Relaxed point defects in TiV2B6 (P6/mmm)

Each is one defect in a periodic cell, named by the atoms that it adds and removes. Nearby atoms may have rearranged, and its site needn't be the most stable one. Unless it was free, the lattice is the bulk crystal's, which may come from another functional.

One interstitial H atom (B12HTi2V4), relaxed in r2SCAN with the lattice free:
19
Lattice="-2.6094 -4.5239 0 5.2226 -0.0021 0 0 0 6.1844" pbc="T T T"
B -0.885 -1.54 1.55
B 1.738 -0.026 1.55
B -1.737 -3.034 1.563
B 1.727 -3.035 1.579
B 0.859 -1.532 1.566
B 3.458 -0.035 1.563
V -0.014 -3.041 3.089
V 2.603 -1.531 3.089
Ti -0.009 -0.028 3.089
B -1.737 -3.034 4.615
B 1.727 -3.035 4.599
B -0.885 -1.54 4.628
B 0.859 -1.532 4.612
B 1.738 -0.026 4.628
B 3.458 -0.035 4.615
V -0.05 -3.039 6.181
H 1.71 -3.006 6.181
V 2.619 -1.498 6.181
Ti 0.006 -0.054 6.181
